BaSrCu4 (P6/mmm)

This crystal was built from BaSrAu4 (P6/mmm; itself a constructed crystal) by replacing Au by Cu.

r2SCAN: meta-GGA DFT (our DFT code), gave the structure
PBEsol: plane-wave DFT (our DFT code), relaxed for itself

Computing times, on virtual CPUs of a shared AMD EPYC server
Method | k-points | One run
r2SCAN (our DFT code) | 8×8×4 | 38 s on 1 CPU
PBEsol (our DFT code) | 8×8×4 | 20 s on 1 CPU
SCAN (GPAW) | 8×8×4 | not given
rMS-RPBEl (VASP) | 8×8×4 | not given
HSE06 (our DFT code) | 7×7×3 | 68 s on 2 CPUs
HSE12 (our DFT code) | 7×7×3 | 68 s on 2 CPUs
One run is the wall time to compute the 6-atom cell from scratch, at fixed geometry with those k-points, plus any analysis of its bands, orbitals and charges, which differs between methods.

The plasma energy is the unscreened one, from the bands' slopes on the Fermi surface, which was sampled on a fine grid of its own, and not on the k-mesh. It is not the plasmon's energy, which is shifted by transitions between bands. Among metals that have been measured, Drude fits to optical data mostly come within 10% of such values for simple and noble metals. They are up to about 40% lower for transition metals and their compounds, and lower still for strongly correlated ones. The mean over directions is a root mean square, and can be far from the value in any one direction: here the values in the basal plane and along c differ by a factor of up to 1.6. The resistivity is only the part that phonons cause in a perfect, ordered crystal, by the Boltzmann equation with harmonic phonons and no thermal expansion. In tests, half of 74 compounds measured 1.1 to 2 times r2SCAN's value, or 1.2 to 2.1 times PBEsol's, in part from their defects. A quarter measured more, carbides often several times as much, and a few about a third less than was computed. The mean over directions is the inverse of the mean conductivity, and is near a polycrystal's value.

The crystal is hexagonal (P6/mmm). Its primitive cell in extended XYZ format, in Å:
6
Lattice="4.2847 0 0 -2.1423 3.7106 0 0 0 8.7753" pbc="T T T"
Sr 0 0 4.388
Ba 0 0 0
Cu 0 2.474 2.306
Cu 2.142 1.237 6.469
Cu 2.142 1.237 2.306
Cu 0 2.474 6.469

At 0 K, r2SCAN finds no imaginary vibration in a supercell of 108 atoms.

Formation energy (eV/atom): r2SCAN gives −0.010, PBEsol gives 0.016
Volume per atom (Å³): r2SCAN gives 23.25, PBEsol gives 22.34
Resistivity from phonons at 300 K (mean over directions), in μΩ cm: r2SCAN gives 15.0, PBEsol gives 14.7
Drude plasma energy (mean over directions), in eV: r2SCAN gives 4.40, PBEsol gives 4.39

It has no band gap in r2SCAN. It has none in HSE06 or HSE12 either.